Relaxed point defects in ZnTiN2 (Pmc21)

Each is one defect in a periodic cell, named by the atoms that it adds and removes. Nearby atoms may have rearranged, and its site needn't be the most stable one. Unless it was free, the lattice is the bulk crystal's, which may come from another functional.

One interstitial N atom (N49Ti24Zn24, charge +1), loosely relaxed in r2SCAN+rVV10:
97
Lattice="0 0 -10.2236 9.8521 0 -5.1118 0 -11.3484 0" pbc="T T T"
N 6.549 -4.832 -13.435
N 6.58 -10.287 -13.321
N 8.218 -7.529 -13.309
N 8.205 -1.873 -13.298
Zn 8.224 -3.798 -12.871
Zn 6.495 -0.887 -12.854
Ti 6.569 -6.622 -12.799
Ti 4.93 -9.472 -12.745
Ti 8.226 -9.479 -12.731
N 1.658 -9.427 -10.885
N 4.92 -9.415 -10.901
N 8.231 -9.434 -10.885
N 3.286 -6.472 -10.88
N 6.565 -6.489 -10.891
N 1.646 -3.789 -10.756
N 8.229 -3.849 -10.836
N 6.485 -0.93 -10.822
N 4.944 -3.779 -10.75
N 3.281 -1.005 -10.749
Ti 8.147 -1.794 -10.573
Zn 1.653 -7.576 -10.265
Zn 4.921 -7.572 -10.276
Zn 8.212 -7.579 -10.274
Zn 3.296 -10.375 -10.228
Zn 0.006 -10.333 -10.216
Zn 6.568 -10.337 -10.239
Ti 3.295 -4.693 -10.238
Ti 6.586 -4.707 -10.24
Ti 9.847 -4.705 -10.247
Ti 1.647 -1.842 -10.191
Ti 4.92 -1.83 -10.196
N 7.865 -2.394 -8.646
N 8.425 -1.273 -8.636
N 1.678 -1.918 -8.358
N 6.522 -4.897 -8.32
N 0.028 -4.843 -8.336
N 3.288 -4.819 -8.325
N 9.843 -4.828 -8.311
N 4.947 -1.882 -8.331
N 0.007 -10.312 -8.2
N 3.293 -10.336 -8.198
N 6.566 -10.29 -8.213
N 1.647 -7.527 -8.201
N 4.905 -7.53 -8.208
N 8.21 -7.521 -8.204
Ti 8.232 -9.463 -7.652
Ti 6.55 -6.655 -7.663
Ti 0.009 -6.626 -7.678
Ti 3.28 -6.604 -7.683
Zn 1.648 -3.749 -7.693
Zn 4.931 -3.737 -7.713
Zn 0.083 -0.92 -7.714
Zn 3.277 -0.946 -7.664
Ti 1.655 -9.484 -7.638
Ti 4.906 -9.463 -7.642
Zn 8.17 -4.008 -7.562
Zn 6.303 -0.751 -7.523
N 1.667 -9.421 -5.798
N 4.933 -9.432 -5.795
N 8.225 -9.419 -5.81
N 0.009 -6.493 -5.766
N 3.285 -6.475 -5.77
N 6.567 -6.494 -5.748
N 0.058 -0.988 -5.702
N 1.633 -3.779 -5.633
N 4.925 -3.787 -5.643
N 8.21 -3.766 -5.585
N 3.294 -1.004 -5.635
N 6.607 -1.003 -5.605
N 9.818 -0.998 -5.594
Zn 1.648 -7.58 -5.159
Zn 4.912 -7.584 -5.156
Zn 0.031 -10.379 -5.126
Zn 3.293 -10.374 -5.117
Zn 6.589 -10.328 -5.112
Zn 8.216 -7.581 -5.148
Ti 3.277 -4.692 -5.128
Ti 6.55 -4.711 -5.111
Ti 1.64 -1.822 -5.069
Ti 4.92 -1.843 -5.068
Ti 8.213 -1.824 -4.956
N 3.273 -4.806 -3.215
N 1.609 -1.859 -3.204
N 4.898 -1.904 -3.234
N 3.303 -10.322 -3.089
N 0.059 -10.215 -3.102
N 1.668 -7.495 -3.093
N 4.926 -7.521 -3.092
Ti 0.01 -6.623 -2.575
Ti 3.297 -6.589 -2.572
Zn 1.628 -3.715 -2.598
Zn 4.917 -3.743 -2.587
Zn 3.285 -0.934 -2.557
Ti 1.694 -9.434 -2.511
Zn 0.193 -0.74 -2.43
N 0.004 -6.493 -0.663
Ti 0.02 -4.714 -0.011

One interstitial N atom (N49Ti24Zn24, charge +3), loosely relaxed in r2SCAN+rVV10:
97
Lattice="0 0 -10.2236 9.8521 0 -5.1118 0 -11.3484 0" pbc="T T T"
N 8.309 -1.958 -13.469
N 6.641 -4.882 -13.431
N 6.586 -10.304 -13.335
N 8.233 -7.554 -13.318
Zn 6.789 -0.865 -12.926
Ti 6.595 -6.671 -12.776
Zn 8.268 -3.787 -12.802
Ti 4.945 -9.488 -12.734
Ti 8.237 -9.496 -12.74
Ti 4.983 -1.856 -11.181
N 1.659 -9.478 -10.89
N 4.946 -9.464 -10.89
N 8.235 -9.47 -10.896
N 3.294 -6.519 -10.861
N 6.593 -6.516 -10.864
N 6.636 -0.992 -10.878
N 4.953 -3.823 -10.837
N 8.216 -3.801 -10.752
N 3.319 -1.025 -10.816
N 1.681 -3.804 -10.744
Zn 1.64 -7.628 -10.277
Zn 4.949 -7.614 -10.267
Zn 8.235 -7.625 -10.275
Ti 3.315 -4.731 -10.26
Ti 6.586 -4.73 -10.257
Zn 0.014 -10.401 -10.227
Zn 3.31 -10.405 -10.235
Zn 6.587 -10.399 -10.241
Ti 1.671 -1.858 -10.212
Ti 8.23 -1.858 -10.211
N 4.973 -1.897 -9.055
N 1.729 -1.91 -8.352
N 8.167 -1.912 -8.35
N 0.046 -4.847 -8.328
N 3.322 -4.838 -8.332
N 6.579 -4.839 -8.329
N 0.017 -10.351 -8.201
N 3.294 -10.342 -8.211
N 6.582 -10.333 -8.221
N 1.649 -7.543 -8.215
N 4.943 -7.544 -8.202
N 8.234 -7.543 -8.213
N 4.733 -2.012 -7.961
Ti 1.638 -9.478 -7.656
Ti 8.245 -9.481 -7.658
Ti 3.287 -6.652 -7.7
Ti 6.598 -6.653 -7.696
Ti 0.016 -6.631 -7.684
Zn 1.677 -3.765 -7.707
Zn 8.224 -3.763 -7.709
Zn 0.048 -0.958 -7.683
Zn 9.839 -0.956 -7.673
Ti 4.937 -9.491 -7.65
Zn 4.954 -4.165 -7.479
Zn 6.926 -0.733 -7.478
Zn 2.958 -0.736 -7.432
N 1.652 -9.463 -5.811
N 8.235 -9.467 -5.813
N 4.937 -9.433 -5.811
N 0.014 -6.512 -5.769
N 3.295 -6.509 -5.788
N 6.586 -6.508 -5.786
N 1.654 -3.817 -5.638
N 8.241 -3.816 -5.646
N 0.031 -1.046 -5.643
N 6.529 -1.039 -5.581
N 4.947 -3.784 -5.537
N 3.335 -1.026 -5.526
Zn 1.641 -7.621 -5.157
Zn 4.944 -7.588 -5.156
Zn 8.226 -7.623 -5.159
Zn 0.024 -10.405 -5.123
Zn 3.303 -10.317 -5.101
Zn 6.573 -10.326 -5.119
Ti 0.007 -4.733 -5.128
Ti 3.269 -4.745 -5.105
Ti 6.625 -4.743 -5.106
Ti 8.244 -1.885 -5.077
Ti 1.644 -1.891 -5.04
Ti 4.94 -1.854 -4.923
N 0.001 -4.852 -3.217
N 3.258 -4.884 -3.204
N 1.597 -1.951 -3.205
N 0.014 -10.353 -3.094
N 3.298 -10.306 -3.092
N 1.65 -7.558 -3.089
N 4.942 -7.546 -3.086
N 4.955 -1.92 -2.986
Zn 4.95 -3.939 -2.711
Zn 3.137 -0.872 -2.681
Ti 0.017 -6.634 -2.568
Zn 1.633 -3.793 -2.576
Ti 1.642 -9.499 -2.511
Ti 3.289 -6.671 -2.549
N 0.013 -6.511 -0.654
N 0.019 -1.043 -0.528
Ti 0.034 -4.731 -0.017

One interstitial N atom (N49Ti24Zn24, charge -1), loosely relaxed in r2SCAN+rVV10:
97
Lattice="0 0 -10.2236 9.8521 0 -5.1118 0 -11.3484 0" pbc="T T T"
N 6.578 -4.828 -13.461
N 9.827 -4.837 -13.463
N 8.223 -1.871 -13.467
N 6.578 -10.328 -13.329
N 8.223 -7.54 -13.337
Ti 4.937 -9.493 -12.772
Ti 8.22 -9.496 -12.771
Ti 6.577 -6.629 -12.838
Zn 8.208 -3.718 -12.828
Zn 6.581 -0.941 -12.794
N 4.937 -9.454 -10.928
N 8.225 -9.461 -10.927
N 1.66 -9.425 -10.914
N 3.3 -6.486 -10.9
N 6.574 -6.541 -10.939
N 9.845 -6.492 -10.893
N 1.661 -3.785 -10.765
N 4.919 -3.765 -10.791
N 8.239 -3.764 -10.796
N 3.289 -0.997 -10.772
N 6.577 -1.008 -10.772
Zn 1.651 -7.574 -10.289
Zn 4.92 -7.61 -10.276
Zn 8.22 -7.618 -10.272
Ti 6.582 -4.768 -10.25
Zn 3.295 -10.381 -10.247
Zn 6.577 -10.39 -10.244
Ti 3.307 -4.693 -10.237
Ti 9.848 -4.696 -10.238
Ti 1.654 -1.833 -10.205
Ti 4.932 -1.836 -10.212
Ti 8.225 -1.836 -10.213
N 5.86 -5.001 -8.417
N 7.3 -5.002 -8.415
N 1.644 -1.885 -8.358
N 4.92 -1.844 -8.359
N 8.241 -1.847 -8.361
N 3.156 -4.831 -8.337
N 0.013 -10.324 -8.217
N 3.268 -10.333 -8.219
N 6.577 -10.332 -8.218
N 4.882 -7.631 -8.223
N 8.271 -7.632 -8.221
N 1.64 -7.529 -8.216
Ti 1.647 -9.481 -7.65
Ti 6.577 -6.681 -7.717
Ti 0.001 -6.617 -7.691
Ti 3.297 -6.622 -7.718
Zn 1.574 -3.724 -7.714
Zn 4.703 -3.627 -7.664
Zn 8.458 -3.628 -7.657
Zn 0.013 -0.937 -7.686
Zn 3.27 -0.928 -7.686
Zn 6.582 -0.95 -7.688
Ti 4.923 -9.53 -7.638
Ti 8.233 -9.531 -7.637
N 1.652 -9.426 -5.801
N 4.939 -9.441 -5.784
N 8.224 -9.445 -5.783
N 3.292 -6.495 -5.797
N 6.578 -6.478 -5.79
N 1.643 -3.785 -5.654
N 0.018 -0.999 -5.66
N 3.291 -0.995 -5.656
N 6.58 -1.009 -5.658
N 4.922 -3.777 -5.638
N 8.236 -3.779 -5.637
Zn 1.644 -7.575 -5.175
Zn 4.936 -7.581 -5.187
Zn 8.223 -7.585 -5.189
Zn 0.019 -10.384 -5.134
Zn 3.29 -10.372 -5.131
Zn 6.58 -10.386 -5.132
Ti 3.283 -4.712 -5.149
Ti 6.577 -4.695 -5.146
Ti 1.654 -1.833 -5.093
Ti 4.933 -1.823 -5.086
Ti 8.227 -1.823 -5.085
N 0.155 -4.826 -3.229
N 3.333 -4.834 -3.243
N 1.668 -1.882 -3.245
N 4.94 -1.873 -3.245
N 0.036 -10.333 -3.107
N 3.293 -10.322 -3.105
N 1.658 -7.528 -3.104
N 4.93 -7.537 -3.112
Ti 0.003 -6.618 -2.61
Ti 3.298 -6.612 -2.586
Zn 1.736 -3.72 -2.6
Zn 4.952 -3.718 -2.6
Zn 0.04 -0.929 -2.577
Zn 3.301 -0.935 -2.574
Ti 1.657 -9.481 -2.539
N 0.008 -6.494 -0.687
N 0.017 -0.996 -0.547
Zn 0.026 -10.373 -0.019
Ti 0.022 -4.713 -0.034

One interstitial N atom (N49Ti24Zn24, charge -3), relaxed in r2SCAN+rVV10:
97
Lattice="0 0 -10.2236 9.8521 0 -5.1118 0 -11.3484 0" pbc="T T T"
N 6.573 -4.774 -13.593
N 9.849 -4.78 -13.579
N 8.21 -1.875 -13.456
N 8.212 -7.558 -13.372
N 6.531 -10.338 -13.28
Ti 6.528 -6.59 -12.994
Zn 8.211 -3.76 -12.872
Ti 4.904 -9.473 -12.75
Ti 8.208 -9.483 -12.822
Zn 4.997 -3.772 -12.762
Zn 6.564 -0.958 -12.767
N 6.393 -6.445 -11.162
N 8.21 -9.397 -10.954
N 1.643 -9.453 -10.93
N 4.924 -9.427 -10.9
N 3.277 -6.504 -10.923
N 8.205 -3.765 -10.807
N 1.74 -3.762 -10.739
N 5.001 -3.823 -10.69
N 3.304 -1 -10.746
N 6.578 -0.98 -10.743
N 9.838 -0.978 -10.746
Zn 8.207 -7.515 -10.558
Zn 1.633 -7.584 -10.338
Zn 4.945 -7.56 -10.316
Zn 0.083 -10.46 -10.185
Zn 3.293 -10.379 -10.238
Zn 6.587 -10.345 -10.227
Zn 9.832 -10.345 -10.225
Ti 3.346 -4.714 -10.249
Ti 1.681 -1.853 -10.156
Ti 4.947 -1.868 -10.197
Ti 8.209 -1.84 -10.192
Ti 6.752 -4.857 -10.08
Ti 9.671 -4.852 -10.088
N 8.202 -6.052 -9.247
N 4.89 -1.867 -8.354
N 1.71 -7.562 -8.281
N 3.234 -4.838 -8.335
N 1.648 -1.905 -8.303
N 8.212 -1.863 -8.344
N 6.544 -10.377 -8.196
N 0.035 -10.335 -8.17
N 3.302 -10.311 -8.207
N 5.006 -7.5 -8.25
N 6.444 -4.703 -8.113
Ti 0.042 -6.597 -7.868
Ti 9.702 -6.6 -7.756
Ti 4.957 -9.464 -7.668
N 8.21 -7.847 -7.665
Ti 3.325 -6.622 -7.721
Ti 6.714 -6.601 -7.749
Zn 1.574 -3.769 -7.654
Zn 4.814 -3.698 -7.688
Zn 8.211 -3.72 -7.718
Zn 0.002 -0.955 -7.658
Zn 6.539 -0.983 -7.675
Zn 3.277 -0.925 -7.662
Ti 1.664 -9.476 -7.639
Ti 8.208 -9.687 -7.447
N 0.175 -6.457 -6.035
N 4.926 -9.453 -5.816
N 1.648 -9.433 -5.789
N 3.291 -6.5 -5.815
N 6.574 -6.498 -5.76
N 9.846 -6.493 -5.769
N 8.215 -3.749 -5.657
N 8.211 -9.646 -5.578
N 1.561 -3.82 -5.585
N 4.821 -3.763 -5.622
N 6.529 -1.066 -5.643
N 3.261 -1.002 -5.635
Zn 8.214 -7.682 -5.263
Ti 6.537 -4.681 -5.277
Zn 1.633 -7.566 -5.202
Zn 4.93 -7.583 -5.227
Zn 6.488 -10.461 -5.072
Zn 3.28 -10.383 -5.123
Ti 3.216 -4.712 -5.135
Ti 1.615 -1.866 -5.088
Ti 8.21 -1.838 -5.079
Ti 4.882 -1.854 -5.041
N 4.856 -7.559 -3.168
N 3.332 -4.838 -3.22
N 1.679 -1.866 -3.246
N 4.919 -1.908 -3.188
N 0.021 -10.374 -3.085
N 3.266 -10.309 -3.093
N 1.562 -7.499 -3.138
N 0.124 -4.702 -3.024
Ti 1.608 -9.462 -2.559
Ti 3.241 -6.622 -2.607
Zn 1.75 -3.697 -2.58
Zn 0.032 -0.979 -2.566
Zn 3.292 -0.924 -2.551
N 0.036 -1.064 -0.535
Ti 0.031 -4.684 -0.149

One interstitial N atom (N49Ti24Zn24, charge +2, atomic moments summing to 0.7 μB), loosely relaxed in r2SCAN+rVV10:
97
Lattice="0 0 -10.2236 9.8521 0 -5.1118 0 -11.3484 0" pbc="T T T"
N 8.317 -1.962 -13.471
N 6.635 -4.884 -13.438
N 6.589 -10.305 -13.332
N 8.233 -7.556 -13.313
Zn 6.773 -0.882 -12.932
Ti 6.593 -6.666 -12.774
Zn 8.258 -3.788 -12.801
Ti 4.946 -9.496 -12.732
Ti 8.238 -9.499 -12.735
Ti 4.977 -1.827 -11.1
N 1.659 -9.472 -10.891
N 4.949 -9.475 -10.886
N 8.236 -9.458 -10.891
N 3.294 -6.518 -10.866
N 6.587 -6.51 -10.862
N 3.269 -1.017 -10.851
N 6.674 -0.992 -10.895
N 4.948 -3.824 -10.845
N 1.677 -3.814 -10.746
N 8.216 -3.809 -10.749
Zn 1.646 -7.624 -10.271
Zn 4.947 -7.621 -10.272
Zn 8.224 -7.612 -10.267
Ti 3.321 -4.725 -10.253
Zn 0.017 -10.405 -10.228
Zn 3.305 -10.413 -10.232
Zn 6.595 -10.408 -10.235
Ti 6.57 -4.717 -10.247
Ti 1.666 -1.864 -10.21
Ti 8.237 -1.862 -10.208
N 4.989 -1.7 -9.07
N 0.039 -4.853 -8.328
N 3.316 -4.853 -8.329
N 9.85 -4.857 -8.327
N 6.563 -4.839 -8.321
N 1.737 -1.909 -8.347
N 8.161 -1.908 -8.343
N 0.016 -10.353 -8.2
N 3.295 -10.345 -8.207
N 6.587 -10.345 -8.213
N 4.944 -7.556 -8.207
N 1.656 -7.549 -8.207
N 8.222 -7.545 -8.205
N 4.836 -1.994 -7.936
Ti 4.942 -9.502 -7.652
Ti 8.24 -9.491 -7.653
Ti 3.299 -6.65 -7.691
Ti 0.019 -6.638 -7.684
Ti 6.582 -6.642 -7.69
Zn 1.674 -3.766 -7.718
Zn 8.218 -3.765 -7.716
Zn 0.066 -0.964 -7.687
Zn 9.83 -0.965 -7.675
Ti 1.643 -9.492 -7.649
Zn 4.934 -4.002 -7.544
Zn 3.072 -0.797 -7.47
Zn 6.817 -0.797 -7.495
N 1.653 -9.464 -5.805
N 8.237 -9.468 -5.808
N 4.942 -9.439 -5.812
N 0.014 -6.516 -5.769
N 3.295 -6.523 -5.778
N 6.586 -6.519 -5.778
N 1.653 -3.825 -5.644
N 8.237 -3.824 -5.649
N 0.031 -1.039 -5.648
N 6.539 -1.035 -5.555
N 4.942 -3.792 -5.533
N 3.331 -1.025 -5.518
Zn 1.641 -7.623 -5.154
Zn 4.946 -7.596 -5.152
Zn 8.226 -7.624 -5.156
Zn 0.023 -10.405 -5.121
Zn 3.306 -10.33 -5.11
Zn 6.577 -10.334 -5.119
Ti 3.277 -4.752 -5.116
Ti 0.008 -4.737 -5.128
Ti 6.61 -4.746 -5.117
Ti 1.643 -1.89 -5.056
Ti 8.245 -1.888 -5.077
Ti 4.94 -1.859 -4.919
N 3.256 -4.887 -3.211
N 1.587 -1.959 -3.221
N 0.014 -10.355 -3.092
N 3.299 -10.308 -3.095
N 1.646 -7.561 -3.087
N 4.942 -7.551 -3.082
N 4.952 -1.922 -2.989
Zn 4.945 -3.923 -2.698
Zn 3.143 -0.889 -2.686
Ti 3.288 -6.669 -2.552
Ti 0.01 -6.64 -2.569
Zn 1.634 -3.795 -2.579
Ti 1.643 -9.504 -2.512
N 0.013 -6.516 -0.654
N 0.018 -1.041 -0.53
Ti 0.028 -4.735 -0.017

One interstitial N atom (N49Ti24Zn24, charge -2, atomic moments summing to 0.8 μB), loosely relaxed in r2SCAN+rVV10:
97
Lattice="0 0 -10.2236 9.8521 0 -5.1118 0 -11.3484 0" pbc="T T T"
N 6.577 -4.795 -13.562
N 9.845 -4.796 -13.561
N 8.21 -1.884 -13.458
N 8.211 -7.561 -13.379
N 6.54 -10.339 -13.29
Ti 6.544 -6.605 -12.964
Zn 8.213 -3.758 -12.862
Ti 4.91 -9.476 -12.753
Ti 8.209 -9.493 -12.807
Zn 4.989 -3.768 -12.776
Zn 6.566 -0.959 -12.775
N 6.461 -6.486 -11.099
N 1.647 -9.446 -10.929
N 4.924 -9.43 -10.904
N 8.21 -9.404 -10.941
N 3.282 -6.5 -10.916
N 8.208 -3.785 -10.796
N 3.302 -1.003 -10.751
N 9.836 -0.987 -10.752
N 1.727 -3.765 -10.736
N 5.001 -3.831 -10.703
N 6.578 -0.988 -10.75
Zn 8.213 -7.518 -10.529
Zn 1.635 -7.582 -10.332
Zn 4.939 -7.57 -10.306
Zn 0.079 -10.44 -10.196
Zn 3.293 -10.381 -10.24
Zn 6.58 -10.357 -10.235
Zn 9.837 -10.357 -10.236
Ti 3.338 -4.714 -10.244
Ti 4.944 -1.864 -10.2
Ti 1.675 -1.846 -10.159
Ti 8.208 -1.844 -10.195
Ti 6.703 -4.829 -10.109
Ti 9.717 -4.826 -10.111
N 8.205 -6.028 -9.126
N 4.885 -1.868 -8.358
N 1.69 -7.551 -8.269
N 3.235 -4.837 -8.33
N 1.646 -1.902 -8.307
N 8.212 -1.869 -8.346
N 6.535 -10.389 -8.207
N 0.026 -10.336 -8.18
N 3.299 -10.305 -8.209
N 4.992 -7.498 -8.243
N 6.43 -4.694 -8.159
Ti 0.027 -6.605 -7.848
Ti 4.955 -9.465 -7.666
N 8.209 -7.853 -7.745
Ti 3.315 -6.621 -7.717
Ti 6.685 -6.589 -7.742
Ti 9.732 -6.59 -7.748
Zn 1.575 -3.762 -7.665
Zn 4.805 -3.691 -7.683
Zn 8.209 -3.721 -7.719
Zn 0 -0.955 -7.664
Zn 6.535 -0.994 -7.68
Zn 3.275 -0.919 -7.665
Ti 1.659 -9.478 -7.641
Ti 8.209 -9.716 -7.494
N 0.109 -6.486 -5.983
N 1.647 -9.434 -5.792
N 4.927 -9.444 -5.813
N 3.283 -6.497 -5.808
N 6.581 -6.493 -5.774
N 9.837 -6.491 -5.78
N 8.211 -3.758 -5.659
N 8.214 -9.614 -5.628
N 1.562 -3.826 -5.594
N 4.836 -3.767 -5.621
N 3.264 -1.002 -5.638
N 6.537 -1.049 -5.646
Zn 8.214 -7.669 -5.278
Zn 1.633 -7.573 -5.196
Zn 4.925 -7.579 -5.219
Ti 6.541 -4.682 -5.245
Zn 3.282 -10.381 -5.126
Zn 6.498 -10.44 -5.083
Ti 3.224 -4.711 -5.133
Ti 1.618 -1.859 -5.091
Ti 8.21 -1.835 -5.08
Ti 4.891 -1.846 -5.047
N 1.683 -1.865 -3.25
N 4.876 -7.549 -3.155
N 3.328 -4.839 -3.219
N 4.921 -1.907 -3.194
N 0.03 -10.386 -3.096
N 3.27 -10.305 -3.096
N 1.575 -7.499 -3.134
N 0.135 -4.694 -3.053
Ti 1.612 -9.465 -2.558
Ti 3.249 -6.622 -2.603
Zn 1.757 -3.688 -2.576
Zn 0.035 -0.99 -2.569
Zn 3.295 -0.92 -2.555
N 0.028 -1.049 -0.536
Ti 0.026 -4.683 -0.132

One interstitial Ti atom (N48Ti25Zn24, charge +4), loosely relaxed in r2SCAN+rVV10:
97
Lattice="0 0 -10.2236 9.8521 0 -5.1118 0 -11.3484 0" pbc="T T T"
Zn 9.847 -10.342 -15.327
N 6.498 -4.873 -13.477
N 6.545 -10.274 -13.3
N 8.211 -7.52 -13.297
N 8.213 -1.935 -13.217
Zn 8.21 -4.01 -12.986
Zn 6.423 -0.838 -12.888
Ti 8.211 -9.456 -12.766
Ti 6.535 -6.645 -12.796
Ti 8.212 -2.011 -11.277
N 1.612 -9.47 -10.98
N 8.21 -9.458 -10.896
N 4.8 -9.384 -10.93
N 3.264 -6.487 -10.901
N 6.545 -6.511 -10.877
N 8.207 -3.899 -10.861
N 1.664 -3.778 -10.743
N 4.959 -3.763 -10.738
N 3.335 -1.031 -10.708
N 6.737 -0.957 -10.689
N 9.686 -0.955 -10.691
Zn 6.431 -10.212 -10.427
Zn 1.642 -7.61 -10.31
Zn 8.211 -7.576 -10.277
Zn 4.886 -7.547 -10.257
Zn 3.229 -10.402 -10.241
Ti 3.3 -4.709 -10.249
Ti 6.563 -4.729 -10.227
Ti 4.987 -1.833 -10.152
Ti 1.693 -1.861 -10.126
Ti 8.216 -0.309 -9.188
N 0.068 -4.873 -8.366
N 6.744 -10.463 -8.293
N 9.678 -10.459 -8.293
N 3.298 -4.853 -8.338
N 6.588 -4.801 -8.309
N 9.827 -4.8 -8.31
N 1.684 -1.917 -8.284
N 4.922 -1.905 -8.318
N 0.024 -10.275 -8.188
N 3.334 -10.34 -8.214
N 4.954 -7.582 -8.203
N 1.666 -7.546 -8.238
N 8.209 -7.513 -8.208
N 8.211 -1.798 -8.187
Zn 0.154 -0.84 -7.773
Ti 1.711 -9.463 -7.671
Ti 4.988 -9.544 -7.7
Ti 0.033 -6.645 -7.682
Ti 3.309 -6.639 -7.701
Ti 6.566 -6.6 -7.696
Zn 1.671 -3.78 -7.685
Zn 4.909 -3.771 -7.705
Zn 8.209 -3.698 -7.712
Zn 3.303 -0.949 -7.624
Ti 8.21 -9.383 -7.543
Zn 6.434 -1.045 -7.437
N 4.959 -9.465 -5.868
N 1.771 -9.383 -5.82
N 0.025 -6.512 -5.763
N 3.307 -6.486 -5.791
N 6.563 -6.497 -5.791
N 8.21 -9.404 -5.724
N 1.608 -3.764 -5.623
N 4.903 -3.78 -5.633
N 8.211 -3.748 -5.588
N 3.235 -1.029 -5.595
N 6.584 -1.017 -5.482
N 9.838 -1.017 -5.483
Zn 0.138 -10.214 -5.326
Zn 4.928 -7.607 -5.194
Ti 6.541 -4.714 -5.161
Zn 3.342 -10.401 -5.131
Zn 6.571 -10.343 -5.104
Zn 1.687 -7.549 -5.146
Zn 8.214 -7.529 -5.135
Ti 0.002 -4.728 -5.116
Ti 3.267 -4.709 -5.135
Ti 4.877 -1.861 -5.016
Ti 8.212 -1.86 -4.962
Ti 1.582 -1.832 -5.04
N 3.264 -4.852 -3.224
N 1.648 -1.902 -3.206
N 4.891 -1.916 -3.173
N 3.236 -10.339 -3.104
N 1.613 -7.583 -3.092
N 4.9 -7.546 -3.122
Ti 1.582 -9.544 -2.589
Ti 4.858 -9.464 -2.557
Ti 0.001 -6.6 -2.586
Ti 3.256 -6.639 -2.588
Zn 1.651 -3.769 -2.59
Zn 4.893 -3.78 -2.578
Zn 3.271 -0.948 -2.515
Zn 0.138 -1.042 -2.324
N 0.008 -6.498 -0.681
Ti 0.027 -4.715 -0.05

One interstitial Ti atom (N48Ti25Zn24, charge +3, atomic moments summing to 0.9 μB), loosely relaxed in r2SCAN+rVV10:
97
Lattice="0 0 -10.2236 9.8521 0 -5.1118 0 -11.3484 0" pbc="T T T"
Zn 9.841 -10.352 -15.327
N 6.504 -4.874 -13.474
N 6.549 -10.285 -13.295
N 8.211 -7.534 -13.296
N 8.212 -1.932 -13.195
Zn 8.209 -3.99 -12.975
Zn 6.42 -0.849 -12.852
Ti 6.54 -6.65 -12.799
Ti 8.211 -9.473 -12.748
Ti 8.213 -1.991 -11.22
N 1.609 -9.474 -10.957
N 8.214 -9.488 -10.876
N 4.789 -9.366 -10.943
N 3.261 -6.484 -10.901
N 6.553 -6.516 -10.881
N 8.21 -3.901 -10.854
N 1.659 -3.782 -10.745
N 4.958 -3.772 -10.741
N 3.322 -1.028 -10.716
N 6.68 -0.951 -10.7
N 9.744 -0.946 -10.705
Zn 6.402 -10.214 -10.405
Zn 1.639 -7.613 -10.313
Zn 8.213 -7.594 -10.276
Zn 4.887 -7.538 -10.258
Zn 3.231 -10.401 -10.241
Ti 3.298 -4.705 -10.249
Ti 6.567 -4.733 -10.227
Ti 4.975 -1.834 -10.152
Ti 1.682 -1.858 -10.134
Ti 8.214 -0.293 -9.245
N 0.062 -4.873 -8.363
N 6.685 -10.437 -8.299
N 9.738 -10.434 -8.3
N 3.298 -4.848 -8.338
N 6.595 -4.807 -8.309
N 9.82 -4.807 -8.308
N 1.683 -1.918 -8.292
N 4.92 -1.906 -8.314
N 0.02 -10.284 -8.184
N 3.332 -10.338 -8.216
N 4.95 -7.568 -8.205
N 1.665 -7.54 -8.241
N 8.209 -7.523 -8.21
N 8.209 -1.793 -8.202
Ti 1.708 -9.464 -7.682
Ti 4.989 -9.535 -7.691
Ti 0.028 -6.649 -7.686
Ti 3.308 -6.634 -7.701
Ti 6.571 -6.607 -7.694
Ti 9.847 -6.606 -7.694
Zn 1.668 -3.778 -7.688
Zn 4.919 -3.769 -7.709
Zn 8.209 -3.675 -7.715
Zn 0.155 -0.848 -7.741
Ti 8.209 -9.415 -7.569
Zn 3.305 -0.947 -7.629
Zn 6.45 -1.03 -7.462
N 4.963 -9.47 -5.85
N 1.786 -9.364 -5.836
N 0.021 -6.518 -5.768
N 3.313 -6.482 -5.79
N 6.569 -6.5 -5.787
N 8.209 -9.424 -5.736
N 1.609 -3.774 -5.627
N 4.908 -3.782 -5.634
N 8.21 -3.749 -5.579
N 3.246 -1.026 -5.6
N 6.587 -1.021 -5.492
N 9.832 -1.022 -5.493
Zn 0.177 -10.211 -5.29
Zn 4.932 -7.612 -5.198
Ti 6.546 -4.715 -5.16
Zn 3.342 -10.399 -5.131
Zn 6.576 -10.352 -5.103
Zn 8.211 -7.559 -5.142
Zn 1.69 -7.54 -5.145
Ti 0 -4.734 -5.114
Ti 3.269 -4.705 -5.135
Ti 4.885 -1.858 -5.023
Ti 1.593 -1.835 -5.04
Ti 8.21 -1.854 -4.943
N 3.264 -4.848 -3.224
N 1.647 -1.906 -3.203
N 4.889 -1.917 -3.181
N 3.238 -10.335 -3.106
N 1.616 -7.568 -3.093
N 4.901 -7.541 -3.126
Ti 1.58 -9.534 -2.575
Ti 4.86 -9.465 -2.567
Ti 3.258 -6.635 -2.588
Zn 1.641 -3.768 -2.594
Zn 4.894 -3.778 -2.58
Zn 3.265 -0.946 -2.524
Zn 0.118 -1.03 -2.351
N 0 -6.503 -0.675
Ti 0.022 -4.717 -0.049
